Relaxed surfaces of Ca3SbBO3 (P63/mmc)

Miller indices refer to the conventional cell with roughly a = 5.1 Å, c = 12.8 Å. A slab's termination, or an adsorbate's site, needn't be the most stable one. Unless it was free, the lattice is the bulk crystal's, which may come from another functional.

A (0001) slab (4 B, 12 Ca, 12 O and 4 Sb atoms), relaxed in r2SCAN+rVV10 with the first 14 atoms held:
32
Lattice="5.1162 0 0 0 8.8616 0 0 0 27.7369" pbc="T T F"
Ca 0 0 12.127
O 2.558 0.104 12.127
B 2.558 1.477 12.127
O 1.369 2.164 12.127
O 3.747 2.164 12.127
Ca 2.558 4.431 12.127
O 0 4.534 12.127
B 0 5.908 12.127
O 1.189 6.594 12.127
O 3.927 6.594 12.127
Ca 0 2.954 13.868
Ca 2.558 7.385 13.868
Sb 0 0 15.306
Sb 2.558 4.431 15.306
Ca 0 5.928 7.884
Sb 2.558 4.513 8.926
Sb 0 8.816 8.927
Ca 0 2.903 10.309
Ca 2.558 7.418 10.376
Ca 2.557 1.532 16.701
Ca 0.003 5.724 16.697
O 1.386 6.665 18.298
O 3.737 6.745 18.264
B 2.54 7.387 18.322
O 4.88 4.06 18.357
Ca 0.014 8.505 18.42
Ca 2.627 4.706 18.494
O 2.485 8.773 18.499
O 1.663 2.64 18.667
B 0.267 2.852 18.701
O 4.599 1.787 19.119
Ca 2.708 1.399 20.149
